Relaxed structures: amorphous Si56B44 oxynitride with 11% N

A learned potential made each cell by melting and quenching, and DFT then relaxed it at 0 K.

A cell of the glass, with its volume free (B17N7O57Si21), relaxed in r2SCAN+rVV10:
102
Lattice="11.5501 0 0 0 11.5501 0 0 0 11.5501" pbc="T T T"
Si 4.808 10.888 0
O 6.037 3.182 0.066
O 11.114 0.225 0.242
B 8.106 5.548 0.399
O 9.428 5.92 0.458
O 6.275 10.492 0.5
O 1.59 1.906 0.729
O 8.799 10.549 0.704
O 3.84 10.536 1.235
Si 10.143 11.183 1.362
Si 6.594 3.564 1.531
O 1.546 9.358 1.469
N 7.373 5.102 1.592
O 11.289 7.381 1.579
Si 7.45 10.264 1.559
Si 10.326 6.108 1.808
O 7.632 2.368 1.882
O 11.112 4.736 2.173
O 7.456 8.74 2.176
Si 0.248 8.761 2.237
O 10.727 9.958 2.242
Si 2.605 10.31 2.241
O 9.726 0.855 2.348
Si 1.81 1.786 2.313
O 5.303 3.551 2.524
O 2.004 0.216 2.686
O 3.106 2.705 2.675
B 4.451 2.522 2.761
O 7.395 11.372 2.766
Si 8.229 1.221 2.851
O 9.288 6.395 3.02
O 4.929 1.248 3.076
O 0.553 2.427 3.083
Si 7.799 5.75 3.152
B 6.684 8.295 3.232
Si 11.509 3.87 3.497
O 5.677 9.13 3.613
N 2.96 9.468 3.731
O 0.694 8.465 3.767
N 6.856 7.007 3.882
O 7.787 4.467 4.134
O 1.14 4.721 4.227
O 8.258 1.848 4.342
B 4.79 0.919 4.398
B 1.89 8.686 4.378
O 10.24 3.648 4.473
Si 4.471 9.668 4.516
Si 8.693 3.327 4.845
B 2.253 4.277 4.863
O 3.405 5.033 4.883
O 4.779 11.209 4.867
O 4.612 1.967 5.259
B 6.489 6.865 5.296
O 2.229 3.08 5.544
O 2.005 8.118 5.631
O 5.851 5.728 5.729
O 4.419 8.862 5.915
Si 4.371 5.273 6.178
O 6.839 7.847 6.195
Si 3.544 2.517 6.331
O 8.338 3.431 6.412
Si 3.26 8.012 6.646
O 11.264 0.12 7.016
O 3.725 6.516 6.976
N 4.295 3.835 7.123
O 3.032 1.4 7.345
B 8.925 3.975 7.505
O 10.267 3.756 7.704
Si 6.988 8.405 7.71
O 8.349 9.348 7.694
B 0.709 11.452 7.681
O 10.904 6.001 7.805
B 9.567 8.897 7.836
B 3.117 0.194 7.972
N 10.728 8.407 8.026
B 11.162 4.71 8.063
O 2.979 8.653 8.106
B 11.455 7.222 8.166
O 4.336 11.169 8.153
O 5.811 9.322 8.282
O 8.236 4.718 8.402
N 1.869 11.133 8.384
O 1.203 7.194 8.627
Si 4.939 3.737 8.684
O 0.764 4.242 8.713
O 7.304 7.183 8.707
O 5.682 5.157 8.901
B 1.902 8.33 8.891
B 4.874 10.129 8.871
O 5.933 2.449 9.081
Si 7.196 5.65 9.186
B 0.671 3.065 9.293
B 1.782 10.517 9.734
N 0.472 1.936 9.846
O 1.582 9.185 9.904
O 3.942 3.336 9.966
O 4.549 10.011 10.206
Si 5.16 2.356 10.555
O 7.474 5.57 10.756
O 1.866 11.338 10.804
O 4.741 0.92 11.143
Si 0.839 1.015 11.161

A cell of the glass, with its volume free (B17N7O57Si21), relaxed in r2SCAN+rVV10:
102
Lattice="11.4891 0 0 0 11.4891 0 0 0 11.4891" pbc="T T T"
B 5.174 5.024 0.247
O 3.901 5.396 0.596
O 2.347 1.09 0.777
Si 2.89 6.631 0.762
N 0.042 2.55 0.923
B 7.168 0.638 1.011
B 11.187 3.777 1.04
Si 3.843 0.625 1.118
O 5.864 4.213 1.11
O 1.38 6.139 1.136
O 10.804 5.014 1.213
O 4.714 1.933 1.521
B 0.08 6.149 1.53
Si 1.22 1.727 1.767
O 3.558 7.582 1.897
O 10.921 7.116 2.238
N 7.287 0.387 2.259
Si 5.341 3.229 2.309
O 3.848 10.984 2.271
O 0.666 0.45 2.632
O 1.992 2.735 2.798
O 4.217 3.958 3.222
B 3.259 7.569 3.233
O 6.585 2.757 3.256
B 10.54 7.079 3.575
O 1.974 7.272 3.6
Si 6.759 1.16 3.659
Si 4.444 10.937 3.764
Si 2.777 3.615 3.89
O 5.599 9.786 3.902
O 9.375 7.677 3.987
O 5.213 0.803 4.111
B 1.344 6.198 4.123
B 5.557 8.431 4.087
Si 0.291 0.292 4.188
O 1.972 4.99 4.215
O 6.707 7.722 4.229
N 4.189 7.9 4.258
O 10.195 0.405 4.401
N 11.435 6.377 4.483
O 0.859 10.386 4.843
O 3.19 10.805 4.763
O 0.873 1.599 4.945
Si 8.135 8.142 4.917
O 8.173 9.759 5.039
N 7.643 0.686 5.062
O 9.219 2.85 5.074
B 2.137 9.991 5.123
Si 9.212 1.254 5.36
N 2.901 2.816 5.431
O 9.57 5.385 5.545
B 3.704 8.266 5.576
B 10.87 5.793 5.662
B 7.598 10.829 5.661
B 1.936 1.81 5.763
O 2.452 8.819 5.766
O 4.962 3.904 6.009
Si 8.823 4.066 6.073
O 7.25 4.333 6.194
B 3.791 3.331 6.448
O 8.121 7.5 6.413
O 4.639 8.116 6.582
B 6.013 4.353 6.761
O 0.091 5.678 6.845
O 2.013 1.005 6.882
O 9.627 0.974 6.908
O 7.145 10.707 6.955
O 9.446 3.746 7.509
N 3.484 3.267 7.861
B 4.382 7.878 7.905
O 5.772 4.786 8.037
Si 8.426 7.439 8.003
O 0.486 2.736 8.1
O 9.987 7.18 8.248
Si 1.196 1.257 8.257
Si 11.194 6.136 8.37
O 3.133 8.13 8.388
Si 9.922 0.727 8.486
Si 7.543 10.345 8.476
O 11.477 0.213 8.584
Si 10.555 3.37 8.607
O 5.338 7.319 8.702
O 7.969 8.822 8.669
O 3.042 5.587 8.81
O 7.695 6.267 8.845
B 3.315 4.269 8.902
O 8.803 11.207 9.023
Si 6.132 5.957 9.091
O 0.866 6.968 9.097
Si 3.631 2.212 9.202
O 10.904 4.805 9.293
Si 2.446 7.011 9.325
O 2.378 1.193 9.375
O 5.083 1.524 9.392
O 9.847 2.113 9.368
O 6.238 10.64 9.39
O 3.425 3.572 10.124
Si 5.686 0.338 10.312
O 5.788 5.477 10.586
O 2.775 7.403 10.848
O 6.972 0.852 11.221
O 4.523 11.382 11.323

A cell of the glass, with its volume free (B15N7O54Si21), relaxed in r2SCAN+rVV10:
97
Lattice="10.9038 0 0 0 10.9038 0 0 0 10.9038" pbc="T T T"
Si 9.804 3.642 0.068
O 0.947 6.683 0.128
B 6.668 10.111 0.157
B 10.537 6.415 0.302
B 5.116 1.768 0.411
Si 6.779 3.813 0.36
O 5.339 9.922 0.436
O 3.173 6.243 0.606
B 8.419 7.535 0.633
B 4.195 10.688 0.701
B 3.536 7.566 0.757
O 9.755 7.375 0.917
O 7.463 10.756 1.078
O 5.702 1.369 1.615
O 10.113 3.215 1.579
O 7.569 8.01 1.613
N 3.271 10.336 1.728
O 0.982 1.226 1.832
B 6.951 0.827 1.853
O 6.795 3.774 1.97
O 3.992 8.031 2.003
O 0.791 9.507 2.409
Si 1.753 10.808 2.386
Si 0.159 2.407 2.588
B 3.939 9.293 2.576
O 7.701 1.375 2.828
O 0.889 6.985 3.091
Si 7.171 2.853 3.244
Si 7.99 8.018 3.193
O 1.125 3.503 3.328
Si 0.143 8.456 3.457
O 8.127 6.45 3.583
N 9.41 8.846 3.619
O 10.049 1.926 3.766
N 4.403 9.738 3.915
O 1.995 0.193 3.962
N 8.362 3.716 4.108
O 5.955 2.629 4.285
N 7.226 9.067 4.357
B 9.542 3.011 4.491
Si 7.792 5.28 4.618
O 6.156 5.153 4.712
Si 1.469 6.864 4.652
B 8.635 9.52 4.668
Si 1.024 3.815 4.937
Si 3.298 10.758 4.853
O 0.612 8.224 5.047
Si 5.704 9.356 5.054
O 1.287 5.375 5.2
O 2.954 7.209 5.176
O 3.849 1.328 5.27
Si 5.675 3.758 5.418
B 3.339 2.553 5.547
N 10.379 3.503 5.547
O 2.001 2.739 5.646
O 9.065 10.305 5.689
O 4.117 3.66 5.768
O 5.118 8.161 6.001
O 8.325 5.563 6.12
O 5.729 10.6 6.132
N 2.841 9.817 6.231
Si 3.508 8.206 6.323
O 6.591 3.625 6.755
O 0.459 10.042 7.026
Si 9.886 10.723 7.044
B 1.784 10.384 7.114
O 10.086 1.415 7.206
Si 10.264 3.026 7.159
Si 7.777 4.594 7.322
Si 5.398 0.034 7.702
O 0.684 3.681 7.851
O 8.964 3.669 7.888
O 3.298 7.704 7.872
O 4.355 1.253 7.968
O 2.077 0.441 8.051
O 6.873 0.423 8.281
O 8.995 10.189 8.309
B 3.045 1.361 8.381
O 7.222 5.549 8.455
O 4.802 9.686 8.553
B 7.758 10.426 8.834
O 2.628 2.46 9.083
Si 4.258 8.257 9.08
Si 1.352 3.425 9.307
O 5.491 7.264 9.327
Si 6.738 6.362 9.731
O 7.32 9.726 9.931
O 0.038 2.855 10.116
O 1.956 4.705 10.107
O 7.976 7.217 10.301
O 3.466 8.34 10.505
O 5.619 2.832 10.657
O 8.229 3.324 10.684
O 9.966 5.239 10.817
O 4.089 0.981 10.888
O 6.346 5.306 10.882
B 2.025 5.844 10.857

A cell of the glass, with its volume free (B17N7O57Si21), relaxed in r2SCAN+rVV10:
102
Lattice="11.0854 0 0 0 11.0854 0 0 0 11.0854" pbc="T T T"
B 0.646 5.652 0.047
O 0.423 4.298 0.132
B 7.339 7.174 0.315
Si 9.406 8.862 0.436
O 7.21 0.495 0.479
O 8.635 7.458 0.679
O 2.384 1.505 0.774
O 9.218 3.543 0.987
O 3.895 7.421 0.966
O 1.195 6.308 1.13
O 6.455 6.787 1.288
Si 10.726 3.85 1.52
Si 5.214 7.662 1.85
O 5.616 9.239 1.794
O 9.755 9.574 1.842
O 0.502 0.002 1.926
Si 7.747 0.898 1.961
Si 1.401 1.358 2.03
B 10.246 10.853 1.963
O 9.359 0.81 2.061
O 0.404 2.604 2.174
O 7.243 2.393 2.364
B 0.97 5.791 2.424
O 10.834 5.1 2.528
O 4.405 0.168 2.997
Si 5.664 10.243 3.075
O 7.056 11.027 3.053
B 7.585 3.36 3.235
O 2.332 1.261 3.34
N 1.902 5.84 3.446
O 4.993 7.291 3.417
O 6.589 4.26 3.627
B 3.229 0.272 3.675
B 2.958 5.174 3.738
O 8.799 3.585 3.82
B 5.314 4.355 3.784
N 4.056 4.445 4.002
O 5.633 9.368 4.435
B 5.374 8.035 4.516
O 2.868 10.496 4.67
B 9.284 2.93 4.921
O 8.838 1.668 5.127
B 1.939 10.956 5.585
O 5.546 7.395 5.691
O 10.178 3.595 5.751
O 0.796 10.318 5.85
O 4.505 1.635 6.016
O 2.16 1.069 6.221
B 3.22 1.891 6.375
Si 8.571 0.744 6.479
N 6.882 0.634 6.736
O 6.185 3.597 6.708
N 9.284 10.382 6.702
B 6.31 7.537 6.803
Si 5.812 1.979 6.947
O 2.932 3.052 7.039
B 10.533 3.998 6.967
Si 10.847 10.213 7.143
O 4.225 5.477 7.247
O 10.347 5.187 7.54
N 6.725 6.314 7.511
O 2.307 7.394 7.542
O 9.06 1.894 7.621
Si 5.733 4.938 7.609
N 6.862 8.666 7.579
O 0.339 8.771 7.75
O 0.264 3.014 7.828
B 1.699 8.603 7.801
O 4.861 10.405 7.761
Si 6.492 10.356 7.787
Si 3.036 6.093 8.15
O 2.451 9.707 8.091
Si 1.903 3.374 8.214
O 0.112 0.352 8.308
O 1.893 4.952 8.33
Si 10.37 1.701 8.51
O 5.452 1.975 8.533
Si 7.483 7.403 8.606
O 9.083 7.18 8.699
Si 3.778 10.122 8.907
Si 10.003 5.891 9.002
O 5.686 4.456 9.172
O 6.861 10.837 9.321
O 2.223 2.569 9.54
O 3.595 6.392 9.643
O 9.089 4.728 9.705
O 3.51 0.325 9.826
Si 5.798 2.958 9.773
O 4.274 8.926 9.889
O 9.93 2.178 9.99
N 0.206 6.43 10.008
O 6.887 7.32 10.12
B 0.579 7.82 10.346
O 7.318 2.871 10.351
O 1.88 8.216 10.432
Si 3.225 1.734 10.523
Si 8.86 3.335 10.499
Si 3.414 7.719 10.546
B 7.498 10.739 10.506
O 8.463 9.791 10.612
O 10.753 8.75 10.676
O 4.601 2.577 10.82

A cell of the glass, with its volume free (B17N7O57Si21), relaxed in r2SCAN+rVV10:
102
Lattice="11.1223 0 0 0 11.1223 0 0 0 11.1223" pbc="T T T"
N 5.869 4.73 0.013
B 1.132 1.859 0.083
Si 1.196 10.359 0.497
Si 7.761 10.564 0.686
O 4.658 2.432 0.824
N 6.164 9.816 0.784
N 8.878 9.397 0.935
O 2.67 10.858 0.979
B 6.67 4.53 1.216
B 10.257 5.479 1.154
O 7.317 3.329 1.333
O 1.162 2.271 1.391
B 10.109 9.608 1.356
O 7.942 0.763 1.664
O 10.587 4.267 1.679
N 0.238 9.836 1.716
O 9.62 6.449 1.858
B 3.429 10.78 2.08
O 6.805 5.458 2.194
O 5.657 7.58 2.21
Si 5.55 9.218 2.29
Si 4.584 2.115 2.43
Si 7.495 2.111 2.396
Si 0.576 3.371 2.41
B 6.732 6.807 2.484
O 3.987 9.596 2.485
O 3.698 0.823 2.764
O 6.046 1.859 3.049
O 1.671 4.416 3.014
B 8.947 6.485 3.044
O 7.828 7.292 3.14
O 4.026 3.389 3.243
O 8.488 2.648 3.541
O 11.109 2.537 3.662
O 6.28 9.811 3.655
Si 2.981 4.367 3.938
O 9.338 5.72 4.082
O 3.648 5.809 4.184
Si 9.746 2.544 4.523
O 5.291 7.818 4.915
Si 6.138 9.186 5.14
O 9.558 1.196 5.366
O 2.523 3.785 5.442
Si 4.385 6.586 5.398
O 11.021 10.455 5.398
O 9.833 3.747 5.609
Si 9.3 5.272 5.621
O 7.623 8.913 5.771
B 10.084 0.136 6
O 4.063 2.041 6.223
O 5.303 5.52 6.21
O 1.737 9.166 6.151
B 1.015 10.305 6.154
B 2.97 2.882 6.288
O 7.861 5.229 6.347
O 10.232 6.338 6.379
O 3.292 7.12 6.419
O 5.405 10.035 6.359
O 1.487 0.29 6.884
Si 6.599 5.833 7.128
B 7.57 8.474 7.082
Si 2.303 8.09 7.205
B 3.636 1.446 7.403
O 6.784 7.417 7.392
N 9.719 11.064 7.401
B 1.135 1.448 7.502
O 10.452 8.76 7.522
N 2.383 2.348 7.664
Si 10.653 7.145 7.709
B 9.465 9.677 7.729
O 6.705 0.629 7.923
O 11.066 1.887 7.946
Si 5.496 10.681 7.855
N 1.184 7.028 7.957
O 4.111 0.444 8.103
B 9.821 1.222 8.086
O 8.235 9.149 8.057
O 3.079 8.812 8.429
O 6.37 5.258 8.615
O 1.904 4.81 8.685
O 8.86 1.873 8.782
B 1.849 6.155 8.917
O 9.707 6.586 8.879
O 5.642 9.685 9.105
Si 2.469 3.391 9.155
Si 7.417 1.241 9.257
O 4.028 3.373 9.551
O 6.398 2.331 9.874
O 2.51 6.733 9.959
Si 2.731 8.376 9.975
Si 6.625 5.876 10.107
B 9.473 6.065 10.112
O 7.768 0.086 10.298
O 1.531 2.775 10.264
O 6.229 7.428 10.296
O 8.202 5.771 10.501
Si 5.581 8.906 10.538
O 1.457 9.217 10.456
Si 5.259 3.203 10.629
O 0.739 0.625 10.798
O 10.509 5.731 10.94
O 4.021 8.643 10.878

A cell of the glass, with its volume free (B17N7O57Si21), relaxed in r2SCAN+rVV10:
102
Lattice="10.7951 0 0 0 10.7951 0 0 0 10.7951" pbc="T T T"
O 6.963 1.422 0.142
O 9.321 3.063 0.142
B 6.376 0.202 0.434
O 9.703 9.79 0.489
B 1.563 0.542 0.641
Si 1.93 4.976 0.644
O 2.913 0.42 0.655
O 0.557 4.097 0.829
N 1.409 6.616 0.761
O 7.361 7.109 0.968
O 5.012 2.955 1.093
B 8.803 2.597 1.309
O 5.43 0.156 1.405
O 9.163 1.355 1.715
Si 9.998 10.777 1.73
O 0.82 0.224 1.753
Si 3.923 0.34 1.934
O 8.004 3.436 2.018
O 2.81 4.72 1.996
B 0.771 6.856 2.077
B 4.647 2.865 2.418
O 10.441 7.595 2.37
Si 6.7 7.107 2.452
O 5.18 7.689 2.666
O 3.641 9.825 2.824
N 3.8 1.772 2.868
O 6.648 5.545 2.86
B 2.516 5.493 3.11
O 9.514 10.148 3.147
Si 7.906 4.593 3.154
O 9.199 5.573 3.238
O 1.38 6.261 3.155
O 5.115 3.753 3.341
Si 9.379 7.162 3.588
N 7.781 7.855 3.562
Si 4.477 8.764 3.704
O 1.408 2.239 4.111
O 9.944 2.817 4.072
O 3.33 5.521 4.177
O 8.074 1.353 4.394
Si 2.982 1.954 4.367
B 8.594 2.607 4.358
Si 9.062 0.038 4.546
B 0.138 1.947 4.45
O 7.801 3.713 4.52
O 5.735 9.329 4.567
Si 4.424 4.421 4.654
O 3.377 8.262 4.779
Si 7.114 8.551 5.007
O 9.882 7.448 5.083
O 3.173 0.628 5.248
N 10.509 0.754 5.235
O 3.558 3.187 5.251
N 8.209 9.761 5.55
O 5.367 5.175 5.701
O 1.057 8.756 6.056
O 6.678 7.42 6.158
Si 2.653 8.657 6.177
B 3.667 0.358 6.492
B 10.19 1.235 6.527
Si 10.566 7.846 6.513
Si 6.042 6.069 6.882
O 10.313 2.568 6.977
O 3.314 9.933 6.955
O 4.469 1.201 7.196
Si 8.544 9.99 7.228
N 0.144 6.458 7.343
O 2.995 7.514 7.256
B 1.073 5.591 7.43
N 9.247 0.726 7.516
O 9.621 8.786 7.484
O 2.017 4.706 7.558
O 7.179 5.149 7.569
B 9.211 2.187 7.789
O 7.136 9.897 8.007
O 4.265 3.444 8.054
O 4.994 6.37 8.115
B 4.561 2.079 8.219
O 8.374 3.017 8.413
Si 2.803 3.784 8.633
Si 3.936 7.542 8.564
O 2.234 2.232 8.708
Si 7.638 4.378 8.909
O 4.883 8.807 8.948
Si 6.456 9.068 9.204
O 7.236 7.659 9.268
O 4.989 1.707 9.46
B 1.131 2.098 9.487
O 0.304 3.197 9.464
O 8.454 5.429 9.847
O 2.879 7.396 9.799
O 6.443 3.875 9.884
O 2.732 4.505 10.099
O 0.888 1.083 10.358
Si 8.175 6.943 10.363
O 9.641 7.604 10.407
O 0.927 8.727 10.473
Si 5.843 2.56 10.57
B 1.738 7.602 10.553
O 6.705 9.854 10.588
B 10.56 3.489 10.698
B 10.353 8.705 10.741
